Relaxed crystal structures

Zr4Zn2In5 (P2/m), relaxed in r2SCAN:
{"group": "P2/m", "cell": {"a": 7.482, "b": 3.221, "c": 9.551, "beta": 94.85}, "sites": [["Zr", "2m", 0.2461, 0, 0.557], ["Zr", "2m", 0.3322, 0, 0.1271], ["Zn", "2n", 0.4377, 0.5, 0.3709], ["In", "1b", 0, 0.5, 0], ["In", "2n", 0.0615, 0.5, 0.3099], ["In", "2n", 0.3197, 0.5, 0.8397]]}

Zr2CdIn3 (Cmmm), relaxed in r2SCAN:
{"group": "Cmmm", "cell": {"a": 4.264, "b": 13.675, "c": 4.494}, "sites": [["Zr", "4i", 0, 0.3402, 0], ["Cd", "2c", 0.5, 0, 0.5], ["In", "2a", 0, 0, 0], ["In", "4j", 0, 0.1726, 0.5]]}
